Relaxed surfaces of Re25Mg4 (I-43m)

Miller indices refer to the conventional cell with roughly a = 9.6 Å. A slab's termination, or an adsorbate's site, needn't be the most stable one. Unless it was free, the lattice is the bulk crystal's, which may come from another functional.

A (100) slab (12 Mg and 75 Re atoms), relaxed in r2SCAN:
87
Lattice="9.5994 0 0 0 9.5994 0 0 0 28.2598" pbc="T T F"
Re 8.67 0.929 7.369
Re 0.929 8.67 7.369
Mg 6.421 3.179 7.499
Mg 3.179 6.421 7.499
Re 6.162 0.349 8.159
Re 9.25 3.438 8.159
Re 0.349 6.162 8.159
Re 3.438 9.25 8.159
Re 3.946 2.104 8.52
Re 2.104 3.946 8.52
Re 7.495 5.653 8.52
Re 5.653 7.495 8.52
Re 1.339 1.339 8.735
Re 8.26 8.26 8.735
Re 4.8 4.8 9.403
Re 8.275 1.324 9.682
Re 1.324 8.275 9.682
Re 5.715 2.091 10.224
Re 7.509 3.884 10.224
Re 2.091 5.715 10.224
Re 3.884 7.509 10.224
Re 3.392 0.372 10.649
Re 0.372 3.392 10.649
Re 9.228 6.207 10.649
Re 6.207 9.228 10.649
Mg 3.075 3.075 11.059
Mg 6.524 6.524 11.059
Re 0.896 0.896 11.389
Re 8.703 8.703 11.389
Re 5.682 3.917 12.078
Re 3.917 5.682 12.078
Mg 7.883 1.716 12.421
Mg 1.716 7.883 12.421
Re 5.151 1.35 12.758
Re 8.249 4.448 12.758
Re 1.35 5.151 12.758
Re 4.448 8.249 12.758
Re 2.726 0.891 13.247
Re 0.891 2.726 13.247
Re 8.708 6.873 13.247
Re 6.873 8.708 13.247
Re 3.435 3.435 13.761
Re 6.164 6.164 13.761
Re 0 0 14.13
Re 6.164 3.435 14.499
Re 3.435 6.164 14.499
Re 6.873 0.891 15.013
Re 8.708 2.726 15.013
Re 0.891 6.873 15.013
Re 2.726 8.708 15.013
Re 4.448 1.35 15.501
Re 1.35 4.448 15.501
Re 8.249 5.151 15.501
Re 5.151 8.249 15.501
Mg 1.716 1.716 15.839
Mg 7.883 7.883 15.839
Re 3.917 3.917 16.182
Re 5.682 5.682 16.182
Re 8.703 0.896 16.87
Re 0.896 8.703 16.87
Mg 6.524 3.075 17.201
Mg 3.075 6.524 17.201
Re 6.207 0.372 17.61
Re 9.228 3.392 17.61
Re 0.372 6.207 17.61
Re 3.392 9.228 17.61
Re 3.884 2.091 18.036
Re 2.091 3.884 18.036
Re 7.509 5.715 18.036
Re 5.715 7.509 18.036
Re 1.324 1.324 18.577
Re 8.275 8.275 18.577
Re 4.8 4.8 18.856
Re 8.26 1.339 19.525
Re 1.339 8.26 19.525
Re 5.653 2.104 19.74
Re 7.495 3.946 19.74
Re 2.104 5.653 19.74
Re 3.946 7.495 19.74
Re 3.438 0.349 20.101
Re 0.349 3.438 20.101
Re 9.25 6.162 20.101
Re 6.162 9.25 20.101
Mg 3.179 3.179 20.761
Mg 6.421 6.421 20.761
Re 0.929 0.929 20.891
Re 8.67 8.67 20.891

A (110) slab (8 Mg and 50 Re atoms), relaxed in r2SCAN with the first 22 atoms held:
58
Lattice="8.3133 0 0 -2.7711 7.8379 0 0 0 26.8354" pbc="T T F"
Re 3.762 1.551 11.361
Re 0.208 4.064 11.361
Re 7.766 1.478 11.488
Re -1.195 7.815 11.488
Mg 4.553 6.439 11.625
Re 5.75 3.479 11.872
Re 1.364 6.581 11.872
Re 2.979 4.213 12.123
Re 5.708 0.751 12.748
Re -1.195 5.632 12.748
Re 1.576 2.229 12.788
Re 0 0 14.048
Mg 2.967 0 14.048
Re 4.135 2.513 14.048
Mg -0.989 2.797 14.048
Re 0.991 4.736 14.048
Re 4.995 4.882 14.048
Re 2.937 6.337 14.048
Re 5.708 0.751 15.348
Re 1.576 2.229 15.308
Re -1.195 5.632 15.348
Re 2.979 4.213 15.973
Mg 5.76 3.822 7.012
Mg 1.684 6.705 7.012
Re 2.23 1.017 7.357
Re 0.215 2.441 7.357
Re 6.565 0.891 7.569
Re -1.349 6.486 7.569
Re 2.827 3.998 7.764
Re 4.322 6.112 8.332
Re 4.326 1.693 8.49
Re 0.154 4.642 8.49
Re 0.225 0.318 9.097
Re 6.877 2.747 9.462
Re 0.298 7.399 9.462
Mg 1.755 2.483 9.787
Re 4.404 3.89 9.813
Re 2.2 5.449 9.813
Re 5.74 0.12 9.933
Re -1.8 5.452 9.933
Re 5.746 3.475 16.225
Re 1.36 6.576 16.225
Mg 4.545 6.428 16.446
Re 7.768 1.518 16.542
Re -1.158 7.83 16.542
Re 3.751 1.555 16.788
Re 0.216 4.055 16.788
Re 5.782 0.171 18.177
Re -1.766 5.508 18.177
Re 4.417 3.893 18.325
Re 2.198 5.462 18.325
Re 0.139 0.196 18.603
Re 6.842 2.731 18.601
Re 0.294 7.361 18.601
Mg 1.752 2.478 18.659
Re 4.346 1.636 19.35
Re 0.094 4.643 19.35
Re 4.318 6.107 19.491

A (211) slab (12 Mg and 75 Re atoms), relaxed in r2SCAN with the first 29 atoms held:
87
Lattice="8.3133 0 0 0 13.5756 0 0 0 25.5948" pbc="T T F"
Re 0.208 4.612 11.179
Re 0.208 8.964 11.179
Mg 0.196 0 11.618
Re 5.542 0 11.618
Re 7.118 2.56 11.595
Re 7.118 11.015 11.595
Re 2.979 4.101 11.763
Re 2.979 9.474 11.763
Re 5.75 4.863 11.913
Re 5.75 8.713 11.913
Re 2.937 1.3 12.369
Re 3.762 6.788 12.435
Re 2.937 12.276 12.369
Re 7.766 6.788 12.581
Re 4.995 2.56 13.097
Re 4.995 11.015 13.097
Re 0.991 2.686 13.169
Re 0.991 10.889 13.169
Re 1.576 5.488 13.332
Re 1.576 8.088 13.332
Re 7.118 1.26 13.847
Re 7.118 12.315 13.847
Re 5.708 6.788 14.036
Re 1.364 0 14.131
Mg 7.324 4.365 14.139
Mg 7.324 9.21 14.139
Re 4.135 4.612 14.281
Re 4.135 8.964 14.281
Mg 4.553 0 14.416
Re 5.854 2.18 7.531
Mg 5.766 6.788 7.51
Re 5.854 11.396 7.531
Re 4.256 4.159 7.777
Re 4.256 9.416 7.777
Re 0.303 2.749 7.998
Re 0.303 10.826 7.998
Re 2.732 1.748 8.051
Re 2.824 6.788 8.137
Re 2.732 11.828 8.051
Re 4.89 0 8.498
Re 0.208 5.485 8.543
Re 0.208 8.09 8.543
Re 0.883 0 8.576
Re 2.239 4.196 9.11
Re 2.239 9.38 9.11
Re 6.552 4.118 9.193
Re 6.552 9.457 9.193
Re 7.061 1.281 9.427
Re 7.061 12.295 9.427
Re 4.409 5.532 9.904
Re 4.409 8.044 9.904
Re 2.911 0 10.122
Mg 4.517 2.422 10.19
Re 6.86 6.788 10.191
Mg 4.517 11.154 10.19
Re 1.33 2.211 10.39
Re 1.33 11.365 10.39
Mg 1.777 6.788 10.612
Re 2.964 2.163 15.105
Re 2.964 11.413 15.105
Re 1.542 4.207 15.522
Mg 2.976 6.788 15.516
Re 1.542 9.368 15.522
Re 8.279 6.788 15.591
Re 5.713 2.732 15.68
Re 5.713 10.844 15.68
Re 0.257 1.908 15.841
Re 0.257 11.667 15.841
Re 5.721 5.484 16.302
Re 5.721 8.091 16.302
Re 6.474 0 16.409
Re 2.192 0 16.557
Re 3.679 4.114 16.977
Re 7.785 4.236 17.036
Re 7.785 9.339 17.036
Re 3.679 9.462 16.977
Re 4.335 1.396 17.209
Re 4.335 12.18 17.209
Re 1.567 5.564 17.666
Re 1.567 8.011 17.666
Re 0.166 0 17.939
Re 6.94 2 17.914
Re 4.227 6.788 17.891
Re 6.94 11.575 17.914
Mg 1.721 2.524 18.309
Mg 1.721 11.052 18.309
Mg 7.224 6.788 18.441

A (111) slab (16 Mg and 100 Re atoms), relaxed in r2SCAN with the first 45 atoms held:
116
Lattice="13.5756 0 0 6.7878 11.7568 0 0 0 24.8217" pbc="T T F"
Re 4.612 2.662 10.404
Re 8.964 2.662 10.404
Re 6.788 6.432 10.404
Re 12.276 5.632 10.616
Re 14.875 5.632 10.616
Re 11.015 7.815 10.616
Re 16.136 7.815 10.616
Re 12.315 10.066 10.616
Re 14.836 10.066 10.616
Mg 13.576 2.797 10.822
Mg 9.21 10.358 10.822
Mg 17.941 10.358 10.822
Re 2.56 1.478 11.264
Re 11.015 1.478 11.264
Re 6.788 8.801 11.264
Re 0 0 11.811
Re 4.863 0.294 12.019
Re 8.713 0.294 12.019
Re 6.788 2.418 11.978
Re 2.686 4.064 12.019
Re 10.889 4.064 12.019
Re 5.488 4.669 11.978
Re 8.088 4.669 11.978
Re 4.612 7.398 12.019
Re 8.964 7.398 12.019
Mg 13.576 7.838 12.007
Re 13.576 4.736 12.802
Re 10.889 9.389 12.802
Re 16.262 9.389 12.802
Re 11.399 6.581 13.175
Re 15.752 6.581 13.175
Re 13.576 10.351 13.175
Re 12.315 2.229 13.387
Re 14.836 2.229 13.387
Re 8.088 9.551 13.387
Re 19.063 9.551 13.387
Re 9.348 11.734 13.387
Re 17.803 11.734 13.387
Mg 4.365 2.52 13.593
Mg 9.21 2.52 13.593
Mg 6.788 6.716 13.593
Re 6.788 0.963 14.035
Re 4.228 5.397 14.035
Re 9.348 5.397 14.035
Re 6.788 3.919 14.582
Re 2.719 1.57 7.419
Re 10.857 1.57 7.419
Re 6.788 8.617 7.419
Re 13.576 2.413 7.833
Re 8.878 10.55 7.833
Re 18.273 10.55 7.833
Mg 11.172 6.45 7.884
Mg 15.979 6.45 7.884
Mg 13.576 10.613 7.884
Re 5.513 1.764 7.963
Re 8.063 1.764 7.963
Re 4.284 3.892 7.963
Re 9.291 3.892 7.963
Re 5.559 6.1 7.963
Re 8.016 6.1 7.963
Re 13.576 4.945 8.603
Re 11.07 9.284 8.603
Re 16.081 9.284 8.603
Re 4.111 0.13 9.133
Re 9.465 0.13 9.133
Re 2.168 3.495 9.133
Re 11.407 3.495 9.133
Re 4.845 8.131 9.133
Re 8.73 8.131 9.133
Re 13.576 7.838 9.184
Re 1.293 0.747 9.26
Re 12.282 0.747 9.26
Mg 6.788 3.919 9.294
Re 6.788 10.263 9.26
Re 6.788 0.734 10.075
Re 4.029 5.512 10.075
Re 9.546 5.512 10.075
Re 13.576 6.322 14.727
Re 12.262 8.596 14.727
Re 14.889 8.596 14.727
Mg 0 0 14.798
Re 11.63 4.307 14.78
Re 15.521 4.307 14.78
Re 9.545 7.919 14.78
Re 17.606 7.919 14.78
Re 11.49 11.288 14.78
Re 15.661 11.288 14.78
Re 2.748 1.586 15.573
Re 10.828 1.586 15.573
Re 6.788 8.584 15.573
Re 13.576 2.539 15.952
Re 8.987 10.487 15.952
Re 18.165 10.487 15.952
Re 5.508 1.724 16.162
Re 8.068 1.724 16.162
Re 4.247 3.908 16.162
Re 9.329 3.908 16.162
Re 5.527 6.125 16.162
Re 8.048 6.125 16.162
Re 13.576 5.057 16.827
Re 11.167 9.228 16.827
Re 15.984 9.228 16.827
Re 13.576 7.838 16.955
Mg 10.961 6.328 17.087
Mg 16.191 6.328 17.087
Mg 13.576 10.857 17.087
Re 3.928 0.004 17.25
Re 9.648 0.004 17.25
Re 1.968 3.399 17.25
Re 11.608 3.399 17.25
Re 4.828 8.353 17.25
Re 8.748 8.353 17.25
Re 1.335 0.771 17.413
Re 12.24 0.771 17.413
Re 6.788 10.215 17.413
Mg 6.788 3.919 17.56

A (411) slab (20 Mg and 125 Re atoms), relaxed in r2SCAN with the first 45 atoms held:
145
Lattice="13.5756 0 0 -6.7878 14.3991 0 0 0 25.582" pbc="T T F"
Re -5.488 13.882 10.823
Re 5.488 13.882 10.823
Mg 2.423 2.171 10.901
Mg 11.153 2.171 10.901
Mg 0 6.744 11.061
Re -2.56 10.528 11.527
Re 2.56 10.528 11.527
Re 0 14.304 11.534
Re 6.788 7.721 11.785
Re 4.101 4.105 11.958
Re 9.474 4.105 11.958
Re -4.612 11.678 12.432
Re 4.612 11.678 12.432
Re 0 1.6 12.516
Re -1.3 4.311 12.529
Re 1.3 4.311 12.529
Re 6.788 10.097 12.625
Mg 0 11.312 12.676
Re 6.788 3.535 12.818
Re -2.686 6.401 12.77
Re 2.686 6.401 12.77
Re -1.26 8.69 12.827
Re 1.26 8.69 12.827
Re 2.56 0.077 12.923
Re 11.015 0.077 12.923
Re 4.863 1.48 12.856
Re 8.713 1.48 12.856
Re -2.176 13.012 12.904
Re 2.176 13.012 12.904
Re 5.488 5.883 13.085
Re 8.088 5.883 13.085
Mg 4.365 8.571 13.164
Mg 9.21 8.571 13.164
Mg 6.788 13.144 13.324
Re 2.56 2.528 13.789
Re 11.015 2.528 13.789
Re 0 6.305 13.797
Re 0 14.121 14.048
Re -2.686 10.505 14.221
Re 2.686 10.505 14.221
Re 4.612 3.679 14.695
Re 8.964 3.679 14.695
Re 6.788 7.999 14.779
Re 5.488 10.71 14.792
Re 8.088 10.71 14.792
Re 0 9.275 7.563
Re 2.746 5.532 7.65
Re 10.829 5.532 7.65
Re 5.487 5.889 8.093
Re 8.088 5.889 8.093
Re 0 11.743 8.133
Mg 6.788 13.107 8.139
Re 0 5.161 8.246
Re -2.425 13.147 8.171
Re 2.425 13.147 8.171
Re 4.48 1.765 8.283
Re 9.096 1.765 8.283
Re 6.788 3.137 8.343
Re 5.488 10.218 8.35
Re 8.088 10.218 8.35
Re 1.873 3.297 8.376
Re 11.703 3.297 8.376
Re 4.132 7.935 8.398
Re 9.444 7.935 8.398
Mg -2.494 10.216 8.351
Mg 2.494 10.216 8.351
Mg 6.788 0.195 8.51
Re -1.38 7.461 8.548
Re 1.38 7.461 8.548
Re 2.329 0.474 8.707
Re 11.246 0.474 8.707
Re 6.788 7.981 9.12
Re 4.249 4.083 9.22
Re 9.327 4.083 9.22
Re 0 1.362 9.455
Re -4.158 12.047 9.625
Re 4.158 12.047 9.625
Re 0 9.74 10.074
Re -2.254 5.306 10.206
Re 2.254 5.306 10.206
Re 0 3.739 10.332
Re -1.302 12.326 10.267
Re 1.302 12.326 10.267
Mg 6.788 4.917 10.49
Re 6.788 11.541 10.509
Re 4.131 0.047 10.564
Re 9.444 0.047 10.564
Re 5.531 2.204 10.568
Re 8.045 2.204 10.568
Re 4.661 6.636 10.616
Re 8.914 6.636 10.616
Re 4.888 9.493 10.567
Re 8.688 9.493 10.567
Re -2.562 8.104 10.651
Re 2.562 8.104 10.651
Re 6.788 2.096 14.864
Mg 0 3.3 14.989
Re -4.126 12.801 15.034
Re 4.126 12.801 15.034
Re 1.262 0.682 15.078
Re 12.314 0.682 15.078
Re -2.154 5.009 15.134
Re 2.154 5.009 15.134
Re -1.975 7.84 15.127
Re 1.975 7.84 15.127
Re 0 9.921 15.081
Re 4.221 6.504 15.191
Re 9.354 6.504 15.191
Re -1.28 12.271 15.332
Re 1.28 12.271 15.332
Mg 4.341 0.581 15.382
Mg 9.234 0.581 15.382
Mg 6.788 5.097 15.537
Re -4.246 9.016 16.22
Re 4.246 9.016 16.22
Re 6.788 12.689 16.289
Re 0 6.338 16.359
Re 2.712 2.487 16.543
Re 10.864 2.487 16.543
Re -2.119 10.175 16.855
Re 2.119 10.175 16.855
Re 6.788 0.267 17.039
Re 5.468 2.737 17.05
Re 8.108 2.737 17.05
Re 4.054 4.817 17.163
Re 9.522 4.817 17.163
Re 5.531 6.988 17.228
Re 8.044 6.988 17.228
Re 0 8.718 17.164
Re -4.657 11.558 17.189
Re 4.657 11.558 17.189
Re 0 1.694 17.292
Re -2.556 12.897 17.31
Re 2.556 12.897 17.31
Re 1.941 0.068 17.409
Re 11.635 0.068 17.409
Re -1.368 4.362 17.426
Re 1.368 4.362 17.426
Mg 6.788 9.632 17.361
Mg -2.54 7.175 17.885
Mg 2.54 7.175 17.885
Mg 0 11.816 18.062
Re 4.437 0.808 18.172
Re 9.139 0.808 18.172
Re 6.788 4.656 18.162

A (321) slab (16 Mg and 100 Re atoms), relaxed in r2SCAN with the first 46 atoms held:
116
Lattice="8.3133 0 0 -2.7711 20.737 0 0 0 24.7278" pbc="T T F"
Re 4.347 4.266 10.513
Re 2.224 8.16 10.498
Re 2.979 14.425 10.499
Re 0.208 15.201 10.496
Re 6.533 8.27 10.594
Re 0.991 12.436 10.648
Re 4.347 16.746 10.622
Re 4.995 12.408 10.791
Re 6.906 5.45 11.031
Re 4.347 6.741 10.99
Re 2.771 19.256 11.129
Mg 5.738 19.256 11.129
Mg 1.782 5.396 11.31
Re -1.195 10.99 11.283
Re 7.118 1.037 11.59
Re 0.208 3.13 11.569
Re 0.166 17.837 11.62
Re -1.195 13.543 11.774
Mg 4.553 9.735 11.863
Re 2.979 2.519 12.046
Re 1.364 9.95 12.049
Re -1.78 16.325 12.144
Re 2.224 16.462 12.096
Re 0.166 20.39 12.111
Re 2.937 12.133 12.22
Re 5.75 3.238 12.337
Re 0.208 7.404 12.391
Mg 4.553 14.493 12.778
Re 1.364 14.224 12.872
Re 4.995 0.753 13.064
Re 5.75 7.019 13.064
Re 2.979 7.795 13.061
Re 4.347 17.597 13.079
Re 0.991 0.864 13.159
Re 3.762 5.03 13.214
Re -1.195 9.34 13.188
Re -0.547 5.002 13.357
Re -1.407 18.781 13.596
Re 4.347 20.072 13.555
Mg 0.196 11.85 13.694
Re 5.542 11.85 13.694
Re 1.576 3.584 13.848
Mg 1.782 18.727 13.876
Re 0.208 16.461 14.134
Re 2.937 10.431 14.185
Re -1.195 14.368 14.155
Re 5.964 1.594 7.584
Mg 1.824 8.469 7.616
Re 2.76 1.082 8.015
Re 0.354 1.889 8.022
Re 4.165 3.331 8.048
Re 6.932 8.646 8.151
Re 1.616 11.81 8.202
Re -0.781 15.479 8.156
Mg 5.852 5.785 8.323
Re 3.879 15.342 8.273
Re -1.902 19.82 8.335
Re 2.31 19.902 8.344
Mg -1.141 12.631 8.384
Re 4.074 12.79 8.478
Re 1.51 14.292 8.452
Re 4.28 18.307 8.715
Re 2.934 5.977 8.849
Mg 1.631 17.174 8.917
Re 4.333 8.21 8.954
Re 0.186 4.474 9.141
Re 5.55 10.533 9.086
Re 7.168 0.184 9.219
Re 0.272 9.937 9.435
Re 2.219 3.143 9.516
Re 0.18 7.002 9.473
Re -1.393 17.383 9.495
Re 6.509 3.038 9.566
Re 0.245 19.583 9.649
Re 3.022 10.519 9.681
Re 5.806 14.764 9.831
Mg 4.548 1.2 10.215
Re 1.349 0.937 10.393
Re 1.597 6.122 14.295
Mg 7.32 2.339 14.401
Re 4.109 2.613 14.609
Re 0.949 8.892 14.63
Re 5.006 9.067 14.614
Re 2.945 15.817 14.597
Re 2.948 12.99 14.73
Re 5.696 4.738 14.789
Re 2.894 0.014 14.947
Re 5.771 16.595 14.932
Mg 7.274 7.19 15.364
Re 5.835 0.357 15.636
Re 4.111 6.73 15.643
Re 5.006 14.104 15.633
Re -1.213 10.182 15.746
Re 0.924 14.187 15.662
Re -2.535 20.306 15.721
Re 1.47 2.018 15.811
Re 3.736 18.464 15.789
Re -0.479 18.301 15.912
Re -1.207 12.672 16.007
Re 0.007 4.616 16.122
Re 1.366 11.29 16.143
Re 1.611 16.722 16.396
Re 3.009 9.054 16.501
Re 1.49 6.68 16.598
Mg 4.506 11.442 16.648
Re 5.77 2.96 16.729
Mg 3.001 4.286 16.826
Re 1.582 19.466 16.78
Re 3.785 1.386 16.915
Re 4.189 16.165 16.924
Re 5.371 8.535 16.971
Re 7.737 1.544 17.104
Re 6.075 5.424 17.088
Re 0.63 9.099 17.158
Mg -1.058 15.508 17.196
Re 5.782 18.127 17.197

A (321) slab (16 Mg and 100 Re atoms), relaxed in r2SCAN with the first 48 atoms held:
116
Lattice="8.3133 0 0 -2.7711 20.737 0 0 0 26.2667" pbc="T T F"
Re 6.906 5.45 11.031
Re 4.347 6.741 10.99
Re 2.771 19.256 11.129
Mg 5.738 19.256 11.129
Mg 1.782 5.396 11.31
Re -1.195 10.99 11.283
Re 7.118 1.037 11.59
Re 0.208 3.13 11.569
Re 0.166 17.837 11.62
Re -1.195 13.543 11.774
Mg 4.553 9.735 11.863
Re 2.979 2.519 12.046
Re 1.364 9.95 12.049
Re -1.78 16.325 12.144
Re 2.224 16.462 12.096
Re 0.166 20.39 12.111
Re 2.937 12.133 12.22
Re 5.75 3.238 12.337
Re 0.208 7.404 12.391
Mg 4.553 14.493 12.778
Re 1.364 14.224 12.872
Re 4.995 0.753 13.064
Re 5.75 7.019 13.064
Re 2.979 7.795 13.061
Re 4.347 17.597 13.079
Re 0.991 0.864 13.159
Re 3.762 5.03 13.214
Re -1.195 9.34 13.188
Re -0.547 5.002 13.357
Re -1.407 18.781 13.596
Re 4.347 20.072 13.555
Mg 0.196 11.85 13.694
Re 5.542 11.85 13.694
Re 1.576 3.584 13.848
Mg 1.782 18.727 13.876
Re 0.208 16.461 14.134
Re 2.937 10.431 14.185
Re -1.195 14.368 14.155
Re 1.576 6.137 14.339
Mg 7.324 2.329 14.428
Re 4.135 2.544 14.615
Re 2.979 15.85 14.612
Re 0.991 8.919 14.709
Re 4.995 9.056 14.662
Re 2.937 12.984 14.677
Re 5.708 4.727 14.786
Re 5.75 16.569 14.902
Re 2.979 -0.002 14.957
Re 5.971 1.583 7.576
Re 2.791 1.09 8.025
Re 0.384 1.946 8.007
Re 4.16 3.346 8.064
Re -1.843 19.874 8.297
Mg 5.821 5.969 8.404
Re 2.31 19.87 8.387
Re 4.365 18.47 8.838
Re 2.92 5.821 8.917
Re 0.199 4.496 9.125
Re 4.247 8.453 9.113
Mg 1.812 17.067 9.058
Re 7.193 0.251 9.234
Re 5.889 10.429 9.258
Re 6.524 3.04 9.531
Re 2.226 3.146 9.532
Re 0.196 7.047 9.614
Re 0.305 9.84 9.578
Re -1.308 17.137 9.605
Re 0.201 19.491 9.624
Re 2.79 10.797 9.862
Re 5.772 14.745 10.039
Mg 4.545 1.178 10.224
Re 1.365 0.933 10.377
Re 2.221 8.218 10.411
Re 4.422 4.285 10.501
Re 6.54 8.24 10.527
Re 2.738 14.354 10.536
Re 0.26 15.275 10.53
Re 4.326 16.71 10.572
Re 0.926 12.415 10.654
Re 4.93 12.403 10.653
Re 4.11 6.784 15.339
Mg 7.292 7.121 15.337
Re 5.72 0.453 15.646
Re 5.021 14.071 15.616
Re 0.953 14.206 15.635
Re -2.513 20.342 15.639
Re -1.21 10.228 15.702
Re 1.543 1.912 15.759
Re 3.7 18.374 15.836
Re -1.175 12.695 16.024
Re -0.58 18.332 15.973
Mg 2.956 4.438 16.224
Re 1.455 11.185 16.176
Re -0.06 4.454 16.377
Re 1.561 16.851 16.356
Re 3.028 9.149 16.631
Re 1.523 7.008 16.695
Mg 4.578 11.44 16.669
Re 5.715 3.05 16.765
Re 4.181 16.115 16.922
Re 1.556 19.582 16.88
Re 5.534 8.451 17.121
Re 3.673 1.561 17.166
Re 7.78 1.668 17.234
Re 5.792 5.664 17.246
Mg -1.048 15.519 17.199
Re 0.229 9.071 17.312
Re 5.713 18.079 17.328
Re 4.168 20.043 17.693
Re 3.62 6.736 17.968
Re 1.556 2.868 18.114
Re -0.487 6.684 18.143
Mg -1.05 20.483 18.175
Re 4.26 4.065 18.538
Re 1.541 5.229 18.568
Mg 7.201 3.922 19.142

A (110) slab (8 Mg and 50 Re atoms), relaxed in r2SCAN:
58
Lattice="8.3133 0 0 -2.7711 7.8379 0 0 0 26.6805" pbc="T T F"
Mg 1.804 2.551 7.208
Re 5.825 0.078 7.479
Re 4.344 3.952 7.518
Re 2.277 5.413 7.518
Re -1.868 5.518 7.479
Re 7.014 2.456 7.833
Re -0.023 7.431 7.833
Re 0.279 0.394 8.059
Re 4.327 1.726 8.555
Re 0.185 4.655 8.555
Re 4.376 6.189 8.721
Re 2.721 3.848 9.887
Mg 5.744 3.889 9.935
Mg 1.752 6.712 9.935
Re 6.52 0.819 10.011
Re 2.227 0.981 9.957
Re 0.183 2.426 9.957
Re -1.401 6.42 10.011
Re 4.336 1.707 11.219
Re 0.164 4.657 11.219
Re 4.35 6.152 11.24
Re 0.22 0.311 11.863
Re 6.909 2.679 12.136
Re 0.223 7.407 12.136
Mg 1.784 2.523 12.393
Re 4.353 3.888 12.49
Re 2.215 5.4 12.49
Re 5.747 0.16 12.648
Re -1.765 5.472 12.648
Re 3.778 1.553 14.033
Re 0.205 4.079 14.033
Re 7.757 1.481 14.191
Re -1.189 7.807 14.191
Mg 4.555 6.442 14.288
Re 5.765 3.488 14.544
Re 1.367 6.598 14.544
Re 2.991 4.23 14.817
Re 1.579 2.233 15.44
Re 5.706 0.738 15.461
Re -1.206 5.626 15.461
Re 4.141 2.501 16.669
Mg 7.294 2.793 16.745
Re 0.977 4.738 16.669
Re 4.998 4.9 16.723
Re 2.954 6.345 16.723
Mg 0.202 7.808 16.745
Re 5.492 7.767 16.793
Re 1.605 2.27 17.96
Re 5.727 0.736 18.125
Re -1.215 5.645 18.125
Re 3.05 4.313 18.621
Re 5.52 3.512 18.847
Re 1.472 6.375 18.847
Re 1.573 0.033 19.162
Re -0.494 1.494 19.162
Re 3.674 1.599 19.201
Re 0.283 3.997 19.201
Mg 4.575 6.47 19.472

A (332) slab (20 Mg and 125 Re atoms), relaxed in r2SCAN with the first 54 atoms held:
145
Lattice="13.5756 0 0 0 15.9188 0 0 0 24.7553" pbc="T T F"
Mg 2.423 1.345 10.471
Mg 11.153 1.345 10.471
Re 2.686 12.312 10.543
Re 10.889 12.312 10.543
Re 5.488 7.521 10.553
Re 8.088 7.521 10.553
Re 2.686 6.932 10.699
Re 10.889 6.932 10.699
Re 0 13.324 10.743
Re 4.228 14.723 10.711
Re 9.348 14.723 10.711
Re 6.788 5.304 10.945
Re 5.488 12.574 11.091
Re 8.088 12.574 11.091
Re 0 2.894 11.202
Re 0 15.807 11.178
Re 4.863 3.221 11.356
Re 8.713 3.221 11.356
Re 0 7.73 11.353
Re 2.176 9.613 11.399
Re 11.399 9.613 11.399
Mg 6.788 9.818 11.787
Mg 6.788 14.988 12.077
Re 2.176 14.557 12.166
Re 11.399 14.557 12.166
Re 1.26 5.363 12.366
Re 12.315 5.363 12.366
Mg 4.365 5.686 12.518
Mg 9.21 5.686 12.518
Re 4.228 8.596 12.452
Re 9.348 8.596 12.452
Re 4.101 0.735 12.59
Re 9.474 0.735 12.59
Re 1.3 11.863 12.599
Re 12.276 11.863 12.599
Re 4.101 11.274 12.746
Re 9.474 11.274 12.746
Re 6.788 1.747 12.789
Re 2.56 3.146 12.758
Re 11.015 3.146 12.758
Re 0 9.646 12.991
Re 1.3 0.997 13.138
Re 12.276 0.997 13.138
Re 6.788 4.23 13.224
Re 6.788 7.236 13.248
Re 1.925 7.562 13.402
Re 11.65 7.562 13.402
Re 6.788 12.072 13.4
Re 4.612 13.954 13.445
Re 8.964 13.954 13.445
Mg 0 14.16 13.834
Mg 0 3.411 14.124
Re 4.612 2.98 14.212
Re 8.964 2.98 14.212
Re 0 15.011 7.432
Re 2.035 0.845 7.619
Re 11.54 0.845 7.619
Mg 6.788 1.079 7.579
Mg 6.788 6.368 7.935
Re 2.568 5.971 8.279
Re 11.008 5.971 8.279
Mg 4.354 12.928 8.265
Mg 9.221 12.928 8.265
Re 1.23 12.577 8.383
Re 12.345 12.577 8.383
Re 1.287 3.22 8.492
Re 12.288 3.22 8.492
Re 4.124 7.995 8.524
Re 9.452 7.995 8.524
Re 4.32 15.842 8.461
Re 9.255 15.842 8.461
Re 4.328 2.738 8.708
Re 9.248 2.738 8.708
Re 2.525 10.313 8.792
Re 11.051 10.313 8.792
Re 6.788 9.005 8.872
Re 0 1.048 8.977
Re 1.269 8.144 9.03
Re 12.307 8.144 9.03
Re 6.788 3.395 9.225
Re 6.788 11.607 9.205
Re 6.788 14.487 9.276
Re 1.926 14.748 9.288
Re 11.649 14.748 9.288
Re 4.648 5.235 9.403
Re 8.927 5.235 9.403
Mg 0 5.525 9.582
Re 4.613 10.261 10.007
Re 8.962 10.261 10.007
Mg 0 10.578 10.005
Re 5.533 1.06 10.283
Re 8.042 1.06 10.283
Re 2.526 4.219 10.379
Re 11.05 4.219 10.379
Re 5.533 9.711 14.368
Re 8.043 9.711 14.368
Re 2.579 12.953 14.491
Re 10.997 12.953 14.491
Re 5.465 0.312 14.617
Re 8.111 0.312 14.617
Re 2.677 5.142 14.61
Re 10.899 5.142 14.61
Mg 2.422 10.027 14.569
Mg 11.154 10.027 14.569
Re 0 6.064 14.829
Re 2.775 15.59 14.803
Re 10.801 15.59 14.803
Re 4.22 7.502 14.869
Re 9.356 7.502 14.869
Re 6.788 14.032 14.988
Re 5.493 5.352 15.145
Re 8.083 5.352 15.145
Re 0 8.561 15.277
Re 0 0.417 15.48
Re 2.168 2.394 15.551
Re 11.408 2.394 15.551
Re 4.864 11.95 15.569
Re 8.712 11.95 15.569
Re 0 11.55 15.674
Re 2.074 7.352 16.186
Re 11.501 7.352 16.186
Mg 6.788 7.597 16.404
Re 1.26 14.033 16.422
Re 12.316 14.033 16.422
Mg 6.788 2.967 16.489
Re 4.391 1.305 16.582
Re 9.185 1.305 16.582
Re 3.934 3.878 16.557
Re 9.641 3.878 16.557
Re 1.342 4.775 16.622
Re 12.234 4.775 16.622
Re 4.34 9.531 16.585
Re 9.236 9.531 16.585
Re 6.788 10.325 16.688
Re 2.529 11.807 16.741
Re 11.046 11.807 16.741
Re 6.788 0.061 16.917
Re 0 2.426 16.977
Re 1.28 9.71 17.138
Re 12.296 9.71 17.138
Re 6.788 12.852 17.067
Mg 4.238 14.362 17.131
Mg 9.337 14.362 17.131
Re 1.956 0.501 17.153
Re 11.62 0.501 17.153
